Relaxed structures from a DFT study of the reaction Si2Cl6* → 2 SiCl3* on Si-terminated NbSi2(10-12) precovered with 3.9 CH3O per nm²

They can include metastable forms and reference structures, such as a clean host or a free molecule. Learned potentials proposed many of the starting structures, and made any amorphous part.

A slab (C6H18Nb27O6Si60), relaxed in rev-vdW-DF2 with the first 45 atoms held:
117
Lattice="14.3393 0 0 -4.658 10.7008 0 0 0 25" pbc="T T F"
Si 10.837 1.617 6
Si 6.56 2.243 6.037
Si -0.275 5.184 6
Si 9.787 5.81 6.037
Si 2.952 8.751 6
Si -1.325 9.377 6.037
Si 13.782 0.504 6.487
Si 2.67 4.071 6.487
Si 5.897 7.638 6.487
Nb 8.364 0.541 6.881
Si 4.105 1.081 6.863
Nb 11.592 4.108 6.881
Si 7.332 4.648 6.863
Nb 0.479 7.674 6.881
Si 10.559 8.215 6.863
Nb 0.284 2.986 7.313
Nb 3.511 6.553 7.313
Nb 6.738 10.12 7.313
Nb 1.702 0.082 7.744
Nb 4.929 3.648 7.744
Nb 8.156 7.215 7.744
Si 9.119 3.031 7.763
Si -1.993 6.598 7.763
Si 1.234 10.165 7.763
Si 12.238 1.901 8.138
Si 1.126 5.468 8.138
Si 4.353 9.035 8.138
Si 6.803 2.023 8.588
Si 2.526 2.649 8.626
Si 10.03 5.59 8.588
Si 5.753 6.216 8.626
Si -1.082 9.157 8.588
Si 8.981 9.783 8.626
Si 9.748 0.911 9.076
Si -1.364 4.478 9.076
Si 1.863 8.045 9.076
Nb 4.331 0.947 9.47
Si 0.071 1.487 9.451
Nb 7.558 4.514 9.47
Si 3.298 5.054 9.451
Nb 10.785 8.081 9.47
Si 6.525 8.621 9.451
Nb 10.589 3.393 9.901
Nb -0.523 6.96 9.901
Nb 2.704 10.526 9.901
Nb 12.002 0.497 10.303
Si 5.098 3.438 10.316
Nb 0.89 4.064 10.303
Si 8.325 7.005 10.316
Nb 4.117 7.631 10.303
Si -2.788 10.572 10.316
Si 8.222 2.293 10.704
Si 11.449 5.86 10.703
Si 0.337 9.427 10.703
Si 2.713 2.433 11.23
Si 12.83 3.072 11.167
Si 5.941 6 11.23
Si 1.718 6.639 11.168
Si 9.168 9.567 11.23
Si 4.945 10.206 11.168
Si 5.714 1.342 11.73
Si 8.941 4.909 11.73
Si -2.171 8.476 11.73
Nb 0.289 1.398 12.009
Nb 3.516 4.965 12.009
Nb 6.743 8.532 12.009
Si 10.451 1.864 12.145
Si -0.662 5.431 12.145
Si 2.566 8.998 12.145
Nb 3.351 0.233 12.421
Nb 6.578 3.8 12.421
Nb 9.805 7.367 12.421
Si 12.245 0.195 12.941
Nb 7.962 0.831 12.874
Si 1.133 3.763 12.94
Nb 11.189 4.398 12.874
Si 4.361 7.331 12.94
Nb 0.077 7.965 12.874
Si 4.222 2.78 13.15
Si 7.449 6.347 13.15
Si -3.663 9.914 13.15
Si 8.881 3.131 13.492
Si -2.231 6.698 13.492
Si 0.996 10.265 13.492
Si 12.8 2.512 13.562
Si 1.688 6.079 13.562
Si 4.916 9.647 13.563
O 3.643 1.618 14.304
O 6.87 5.184 14.303
O 10.098 8.751 14.304
O 6.567 0.446 14.672
O 9.795 4.014 14.671
O -1.318 7.58 14.672
H 1.851 2.107 15.258
H 5.079 5.676 15.259
H 8.305 9.236 15.259
C 2.891 1.837 15.502
C 6.119 5.402 15.502
C 9.347 8.969 15.503
H 10.609 2.581 15.964
C 10.109 3.562 15.994
H -0.498 6.145 15.959
C -1.002 7.124 15.993
H 2.729 9.719 15.966
C 2.221 10.697 15.995
H 2.904 0.9 16.08
H 3.357 2.645 16.089
H 6.129 4.463 16.078
H 6.588 6.207 16.091
H 9.363 8.033 16.081
H 9.811 9.779 16.088
H 10.787 4.3 16.446
H -0.327 7.863 16.448
H 7.549 0.739 16.451
H 9.181 3.491 16.584
H -1.93 7.048 16.583
H 1.291 10.619 16.582

A slab (C6H18Nb27O6Si60), relaxed in rev-vdW-DF2 with the first 45 atoms held:
117
Lattice="14.3393 0 0 -4.658 10.7008 0 0 0 25" pbc="T T F"
Si 10.837 1.617 6
Si 6.56 2.243 6.037
Si -0.275 5.184 6
Si 9.787 5.81 6.037
Si 2.952 8.751 6
Si -1.325 9.377 6.037
Si 13.782 0.504 6.487
Si 2.67 4.071 6.487
Si 5.897 7.638 6.487
Nb 8.364 0.541 6.881
Si 4.105 1.081 6.863
Nb 11.592 4.108 6.881
Si 7.332 4.648 6.863
Nb 0.479 7.674 6.881
Si 10.559 8.215 6.863
Nb 0.284 2.986 7.313
Nb 3.511 6.553 7.313
Nb 6.738 10.12 7.313
Nb 1.702 0.082 7.744
Nb 4.929 3.648 7.744
Nb 8.156 7.215 7.744
Si 9.119 3.031 7.763
Si -1.993 6.598 7.763
Si 1.234 10.165 7.763
Si 12.238 1.901 8.138
Si 1.126 5.468 8.138
Si 4.353 9.035 8.138
Si 6.803 2.023 8.588
Si 2.526 2.649 8.626
Si 10.03 5.59 8.588
Si 5.753 6.216 8.626
Si -1.082 9.157 8.588
Si 8.981 9.783 8.626
Si 9.748 0.911 9.076
Si -1.364 4.478 9.076
Si 1.863 8.045 9.076
Nb 4.331 0.947 9.47
Si 0.071 1.487 9.451
Nb 7.558 4.514 9.47
Si 3.298 5.054 9.451
Nb 10.785 8.081 9.47
Si 6.525 8.621 9.451
Nb 10.589 3.393 9.901
Nb -0.523 6.96 9.901
Nb 2.704 10.526 9.901
Nb 12.003 0.497 10.303
Si 5.097 3.437 10.318
Nb 0.89 4.064 10.302
Si 8.324 7.005 10.316
Nb 4.117 7.632 10.302
Si -2.786 10.572 10.318
Si 8.221 2.293 10.702
Si 11.448 5.86 10.703
Si 0.339 9.43 10.705
Si 2.713 2.432 11.23
Si 12.83 3.071 11.168
Si 5.938 6 11.231
Si 1.718 6.64 11.166
Si 9.17 9.567 11.23
Si 4.946 10.205 11.169
Si 5.715 1.339 11.726
Si 8.941 4.909 11.729
Si -2.172 8.476 11.73
Nb 0.29 1.398 12.009
Nb 3.515 4.967 12.008
Nb 6.745 8.531 12.007
Si 10.453 1.862 12.146
Si -0.663 5.432 12.144
Si 2.563 9.004 12.152
Nb 3.354 0.233 12.427
Nb 6.574 3.799 12.426
Nb 9.804 7.367 12.421
Si 12.247 0.195 12.94
Nb 7.962 0.834 12.876
Si 1.131 3.766 12.937
Nb 11.188 4.397 12.873
Si 4.356 7.338 12.938
Nb 0.074 7.962 12.872
Si 4.221 2.783 13.147
Si 7.449 6.346 13.148
Si -3.661 9.914 13.152
Si 8.88 3.132 13.487
Si -2.233 6.696 13.492
Si 0.993 10.263 13.504
Si 12.799 2.512 13.563
Si 1.691 6.083 13.562
Si 4.927 9.653 13.568
O 3.649 1.63 14.322
O 6.87 5.196 14.313
O 10.098 8.75 14.304
O 6.642 0.355 14.672
O 9.791 4.011 14.67
O -1.317 7.579 14.669
H 1.821 2.124 15.206
H 5.068 5.698 15.245
H 8.308 9.245 15.259
C 2.856 1.876 15.49
C 6.112 5.449 15.501
C 9.347 8.968 15.503
H 6.061 2.027 15.761
C 6.37 0.981 15.923
H 10.592 2.57 15.963
C 10.101 3.556 15.993
H -0.48 6.17 15.972
C -1.005 7.139 15.995
H 2.862 0.957 16.096
H 3.292 2.708 16.066
H 6.134 4.535 16.115
H 6.566 6.282 16.06
H 9.354 8.029 16.076
H 9.817 9.771 16.093
H 5.571 0.434 16.448
H 10.786 4.288 16.445
H 7.293 0.956 16.521
H -0.35 7.895 16.452
H 9.173 3.495 16.584
H -1.937 7.047 16.577

A slab (C6H18Nb27O6Si60), relaxed in rev-vdW-DF2 with the first 45 atoms held:
117
Lattice="14.3393 0 0 -4.658 10.7008 0 0 0 25" pbc="T T F"
Si 10.837 1.617 6
Si 6.56 2.243 6.037
Si -0.275 5.184 6
Si 9.787 5.81 6.037
Si 2.952 8.751 6
Si -1.325 9.377 6.037
Si 13.782 0.504 6.487
Si 2.67 4.071 6.487
Si 5.897 7.638 6.487
Nb 8.364 0.541 6.881
Si 4.105 1.081 6.863
Nb 11.592 4.108 6.881
Si 7.332 4.648 6.863
Nb 0.479 7.674 6.881
Si 10.559 8.215 6.863
Nb 0.284 2.986 7.313
Nb 3.511 6.553 7.313
Nb 6.738 10.12 7.313
Nb 1.702 0.082 7.744
Nb 4.929 3.648 7.744
Nb 8.156 7.215 7.744
Si 9.119 3.031 7.763
Si -1.993 6.598 7.763
Si 1.234 10.165 7.763
Si 12.238 1.901 8.138
Si 1.126 5.468 8.138
Si 4.353 9.035 8.138
Si 6.803 2.023 8.588
Si 2.526 2.649 8.626
Si 10.03 5.59 8.588
Si 5.753 6.216 8.626
Si -1.082 9.157 8.588
Si 8.981 9.783 8.626
Si 9.748 0.911 9.076
Si -1.364 4.478 9.076
Si 1.863 8.045 9.076
Nb 4.331 0.947 9.47
Si 0.071 1.487 9.451
Nb 7.558 4.514 9.47
Si 3.298 5.054 9.451
Nb 10.785 8.081 9.47
Si 6.525 8.621 9.451
Nb 10.589 3.393 9.901
Nb -0.523 6.96 9.901
Nb 2.704 10.526 9.901
Nb 12.002 0.497 10.303
Si 5.098 3.438 10.316
Nb 0.89 4.064 10.303
Si 8.325 7.005 10.316
Nb 4.117 7.631 10.303
Si -2.787 10.572 10.316
Si 8.222 2.293 10.703
Si 11.449 5.86 10.703
Si 0.337 9.427 10.703
Si 2.714 2.433 11.23
Si 12.83 3.072 11.167
Si 5.941 6 11.23
Si 1.718 6.639 11.167
Si 9.168 9.567 11.23
Si 4.945 10.206 11.168
Si 5.714 1.342 11.73
Si 8.941 4.909 11.73
Si -2.171 8.476 11.73
Nb 0.289 1.398 12.009
Nb 3.516 4.965 12.009
Nb 6.743 8.532 12.009
Si 10.451 1.864 12.145
Si -0.661 5.431 12.145
Si 2.566 8.998 12.145
Nb 3.351 0.233 12.422
Nb 6.578 3.8 12.422
Nb 9.805 7.367 12.421
Si 12.245 0.196 12.941
Nb 7.962 0.83 12.874
Si 1.133 3.764 12.94
Nb 11.189 4.398 12.874
Si 4.361 7.331 12.94
Nb 0.077 7.964 12.874
Si -3.663 9.914 13.15
Si 4.222 2.78 13.15
Si 7.449 6.347 13.15
Si 8.881 3.13 13.492
Si -2.231 6.698 13.491
Si 0.996 10.265 13.491
Si 12.801 2.513 13.562
Si 1.69 6.08 13.562
Si 4.917 9.648 13.563
O 3.643 1.617 14.303
O 6.871 5.184 14.304
O 10.096 8.75 14.302
O 6.567 0.445 14.672
O 9.795 4.013 14.672
O -1.317 7.578 14.672
H 1.85 2.106 15.257
H 5.08 5.677 15.259
H 8.3 9.216 15.26
C 2.891 1.834 15.501
C 6.12 5.404 15.503
C 9.346 8.964 15.502
H 10.611 2.575 15.959
C 10.111 3.556 15.993
H -0.501 6.135 15.953
C -1.001 7.116 15.992
H 2.726 9.704 15.955
C 2.226 10.686 15.992
H 2.902 0.896 16.077
H 3.358 2.64 16.09
H 6.131 4.466 16.08
H 6.588 6.21 16.09
H 9.377 8.032 16.085
H 9.801 9.784 16.081
H 7.563 0.72 16.447
H 10.79 4.293 16.447
H -0.323 7.85 16.449
H 9.184 3.485 16.584
H -1.929 7.041 16.582
H 1.299 10.612 16.584

A slab (C6H18Nb27O6Si60), relaxed in rev-vdW-DF2 with the first 45 atoms held:
117
Lattice="14.3393 0 0 -4.658 10.7008 0 0 0 25" pbc="T T F"
Si 10.837 1.617 6
Si 6.56 2.243 6.037
Si -0.275 5.184 6
Si 9.787 5.81 6.037
Si 2.952 8.751 6
Si -1.325 9.377 6.037
Si 13.782 0.504 6.487
Si 2.67 4.071 6.487
Si 5.897 7.638 6.487
Nb 8.364 0.541 6.881
Si 4.105 1.081 6.863
Nb 11.592 4.108 6.881
Si 7.332 4.648 6.863
Nb 0.479 7.674 6.881
Si 10.559 8.215 6.863
Nb 0.284 2.986 7.313
Nb 3.511 6.553 7.313
Nb 6.738 10.12 7.313
Nb 1.702 0.082 7.744
Nb 4.929 3.648 7.744
Nb 8.156 7.215 7.744
Si 9.119 3.031 7.763
Si -1.993 6.598 7.763
Si 1.234 10.165 7.763
Si 12.238 1.901 8.138
Si 1.126 5.468 8.138
Si 4.353 9.035 8.138
Si 6.803 2.023 8.588
Si 2.526 2.649 8.626
Si 10.03 5.59 8.588
Si 5.753 6.216 8.626
Si -1.082 9.157 8.588
Si 8.981 9.783 8.626
Si 9.748 0.911 9.076
Si -1.364 4.478 9.076
Si 1.863 8.045 9.076
Nb 4.331 0.947 9.47
Si 0.071 1.487 9.451
Nb 7.558 4.514 9.47
Si 3.298 5.054 9.451
Nb 10.785 8.081 9.47
Si 6.525 8.621 9.451
Nb 10.589 3.393 9.901
Nb -0.523 6.96 9.901
Nb 2.704 10.526 9.901
Nb 12.004 0.498 10.301
Si 5.086 3.429 10.318
Nb 0.892 4.069 10.307
Si 8.326 7.005 10.322
Nb 4.119 7.629 10.301
Si -2.795 10.574 10.308
Si 8.219 2.294 10.707
Si 11.453 5.855 10.704
Si 0.329 9.433 10.702
Si 2.734 2.454 11.242
Si 12.834 3.063 11.159
Si 5.937 6 11.234
Si 1.731 6.627 11.165
Si 9.163 9.566 11.243
Si 4.939 10.199 11.162
Si 5.711 1.354 11.717
Si 8.931 4.898 11.727
Si -2.169 8.467 11.741
Nb 0.302 1.394 12.018
Nb 3.531 4.947 12.017
Nb 6.739 8.533 12.017
Si 10.445 1.87 12.168
Si -0.649 5.416 12.155
Si 2.529 9.011 12.168
Nb 3.35 0.238 12.386
Nb 6.557 3.798 12.422
Nb 9.808 7.355 12.435
Nb 0.104 7.95 12.836
Si 12.246 0.235 12.932
Nb 7.947 0.822 12.878
Si 1.171 3.847 12.922
Nb 11.18 4.404 12.88
Si 4.312 7.355 12.923
Si 7.446 6.348 13.148
Si -3.647 9.902 13.14
Si 4.143 2.659 13.236
Si 8.856 3.127 13.511
Si -2.204 6.705 13.488
Si 0.924 10.302 13.54
Si 12.902 2.615 13.564
Si 4.945 9.691 13.553
Si 1.85 6.202 13.767
O 6.852 5.21 14.32
O 10.107 8.759 14.304
O 6.602 0.426 14.68
O 9.856 3.937 14.662
O -1.278 7.55 14.675
H 5.07 5.886 15.191
H 8.307 9.193 15.268
O 2.1 5.978 15.419
C 6.054 5.483 15.482
C 9.368 9.013 15.506
H 3.186 4.184 15.558
H 9.274 5.6 15.763
C 9.591 4.556 15.919
H 2.668 9.572 15.886
H 5.916 4.536 16.022
H -0.614 6.04 15.972
C -0.99 7.075 15.998
H 9.789 9.891 16.019
C 2.295 10.606 15.972
H 1.499 4.111 16.136
C 2.396 4.753 16.08
H 6.576 6.213 16.122
H 9.461 8.126 16.151
H 7.744 0.546 16.386
H 8.8 4.002 16.448
H -0.214 7.725 16.424
H 10.52 4.537 16.509
H -1.907 7.128 16.607
H 1.405 10.631 16.621
H 2.733 4.988 17.102

A slab (C6H18Nb27O6Si60), relaxed in rev-vdW-DF2 with the first 45 atoms held:
117
Lattice="14.3393 0 0 -4.658 10.7008 0 0 0 25" pbc="T T F"
Si 10.837 1.617 6
Si 6.56 2.243 6.037
Si -0.275 5.184 6
Si 9.787 5.81 6.037
Si 2.952 8.751 6
Si -1.325 9.377 6.037
Si 13.782 0.504 6.487
Si 2.67 4.071 6.487
Si 5.897 7.638 6.487
Nb 8.364 0.541 6.881
Si 4.105 1.081 6.863
Nb 11.592 4.108 6.881
Si 7.332 4.648 6.863
Nb 0.479 7.674 6.881
Si 10.559 8.215 6.863
Nb 0.284 2.986 7.313
Nb 3.511 6.553 7.313
Nb 6.738 10.12 7.313
Nb 1.702 0.082 7.744
Nb 4.929 3.648 7.744
Nb 8.156 7.215 7.744
Si 9.119 3.031 7.763
Si -1.993 6.598 7.763
Si 1.234 10.165 7.763
Si 12.238 1.901 8.138
Si 1.126 5.468 8.138
Si 4.353 9.035 8.138
Si 6.803 2.023 8.588
Si 2.526 2.649 8.626
Si 10.03 5.59 8.588
Si 5.753 6.216 8.626
Si -1.082 9.157 8.588
Si 8.981 9.783 8.626
Si 9.748 0.911 9.076
Si -1.364 4.478 9.076
Si 1.863 8.045 9.076
Nb 4.331 0.947 9.47
Si 0.071 1.487 9.451
Nb 7.558 4.514 9.47
Si 3.298 5.054 9.451
Nb 10.785 8.081 9.47
Si 6.525 8.621 9.451
Nb 10.589 3.393 9.901
Nb -0.523 6.96 9.901
Nb 2.704 10.526 9.901
Si 5.093 3.43 10.329
Nb 0.901 4.039 10.314
Si 8.331 7.001 10.327
Nb 4.123 7.631 10.297
Si -2.809 10.562 10.345
Nb 12.012 0.537 10.378
Si 8.165 2.309 10.688
Si 11.421 5.864 10.711
Si 0.345 9.419 10.694
Si 2.744 2.406 11.213
Si 12.859 3.122 11.183
Si 5.954 5.985 11.244
Si 1.715 6.633 11.17
Si 9.211 9.575 11.176
Si 4.983 10.214 11.176
Si 5.71 1.331 11.732
Si -2.173 8.452 11.675
Si 8.926 4.871 11.758
Nb 0.304 1.356 12.036
Si 10.269 1.851 12.017
Nb 3.534 4.978 11.997
Nb 6.752 8.52 12.055
Si -0.745 5.457 12.202
Si 2.609 9.016 12.167
Nb 6.594 3.764 12.447
Nb 9.797 7.363 12.443
Nb 3.349 0.198 12.475
Nb 7.977 0.839 12.842
Nb 11.174 4.404 12.833
Nb 0.057 7.983 12.845
Si 1.238 4.253 12.889
Si 4.385 7.444 12.898
Si 4.231 2.792 13.147
Si 7.462 6.297 13.149
Si 12.3 1.81 13.152
Si -3.651 9.786 13.215
Si 1 10.262 13.481
Si 8.995 3.155 13.602
Si 2.069 6.554 13.626
Si -2.216 6.87 13.602
Si 8.216 10.13 13.642
O 0.838 2.815 13.744
Si 5.084 9.84 13.774
O 3.478 1.694 14.265
O 6.754 5.195 14.272
O 6.597 0.384 14.683
C 0.591 2.741 15.155
O 8.275 9.984 15.32
H -0.473 2.944 15.357
O 5.186 9.515 15.42
H 0.847 1.726 15.488
C 3.76 1.575 15.667
H 1.216 3.483 15.677
C 6.89 5.003 15.683
H 5.121 7.442 15.666
H 4.846 1.558 15.84
H 2.645 9.46 15.813
H 11.874 0.995 15.91
H 7.628 4.209 15.882
H 6.74 8.2 15.87
H 3.311 0.638 16.024
C 5.659 8.331 16.046
C 2.284 10.488 15.951
H 5.907 4.703 16.079
H 3.317 2.43 16.2
H 7.221 5.936 16.161
C 12.545 0.217 16.315
H 7.744 0.391 16.395
H 1.394 10.485 16.6
H 13.435 0.703 16.749
H 5.473 8.419 17.128
H 7.357 10.38 17.117
